Relaxed crystal structures

Rb2KGaF6 (Fm-3m), relaxed in HSE06:
{"group": "Fm-3m", "cell": {"a": 8.873}, "sites": [["Rb", "8c", 0.25, 0.25, 0.25], ["K", "4a", 0, 0, 0], ["Ga", "4b", 0.5, 0.5, 0.5], ["F", "24e", 0.2858, 0, 0]]}

Rb2SiF6 (P-3m1), relaxed in HSE06:
{"group": "P-3m1", "cell": {"a": 5.796, "c": 4.875}, "sites": [["Rb", "2d", "1/3", "2/3", 0.7018], ["Si", "1a", 0, 0, 0], ["F", "6i", 0.1392, 0.8608, 0.1981]]}

Rb2LiAlF6 (P-3m1), relaxed in HSE06:
{"group": "P-3m1", "cell": {"a": 5.959, "c": 4.957}, "sites": [["Rb", "2d", "1/3", "2/3", 0.7417], ["Al", "1a", 0, 0, 0], ["Li", "1b", 0, 0, 0.5], ["F", "6i", 0.1397, 0.8603, 0.2211]]}

RbBaAlF6 (P3m1), relaxed in HSE06:
{"group": "P3m1", "cell": {"a": 5.668, "c": 4.676}, "sites": [["Rb", "1b", "1/3", "2/3", 0.71], ["Ba", "1c", "2/3", "1/3", 0.2813], ["Al", "1a", 0, 0, -0.0121], ["F", "3d", 0.1518, 0.8482, 0.2108], ["F", "3d", 0.8432, 0.1568, 0.7809]]}

RbSrAlF6 (P3m1), relaxed in HSE06:
{"group": "P3m1", "cell": {"a": 5.537, "c": 5.11}, "sites": [["Rb", "1a", 0, 0, 0], ["Sr", "1b", "1/3", "2/3", 0.4946], ["Al", "1c", "2/3", "1/3", 0.6536], ["F", "3d", 0.5088, 0.4912, 0.846], ["F", "3d", 0.821, 0.179, 0.4498]]}
